Relaxed surfaces of TlAsTeO6 (P-31c)

Miller indices refer to the conventional cell with roughly a = 5.0 Å, c = 12.5 Å. A slab's termination, or an adsorbate's site, needn't be the most stable one. Unless it was free, the lattice is the bulk crystal's, which may come from another functional.

A (0001) slab (2 As, 12 O, 2 Te and 2 Tl atoms), relaxed in r2SCAN with the first 6 atoms held:
18
Lattice="5.0269 0 0 -2.5135 4.3535 0 0 0 25.0211" pbc="T T F"
Te 2.513 1.451 10.386
As 0 2.902 10.386
O 0.911 1.692 11.449
O -1.503 2.719 11.449
O 0.593 4.296 11.449
Tl 0 0 13.572
Tl 0 0 7.633
O -0.912 1.692 9.264
O 1.505 2.718 9.264
O -0.592 4.298 9.264
O 1.946 0.047 15.193
O 4.014 1.662 15.193
O 1.581 2.645 15.193
As 2.513 1.451 16.318
Te 0 2.902 16.336
O 3.147 0.069 17.311
O 1 1.594 17.311
O 3.394 2.691 17.311
